Relaxed crystal structures

VMnFe2Co2 (P3m1), relaxed in PBE:
{"group": "P3m1", "cell": {"a": 4.039, "c": 4.927}, "sites": [["V", "1a", 0, 0, 0], ["Mn", "1a", 0, 0, 0.4953], ["Fe", "1b", "1/3", "2/3", 0.1677], ["Fe", "1b", "1/3", "2/3", 0.6637], ["Co", "1c", "2/3", "1/3", 0.3275], ["Co", "1c", "2/3", "1/3", 0.8208]]}
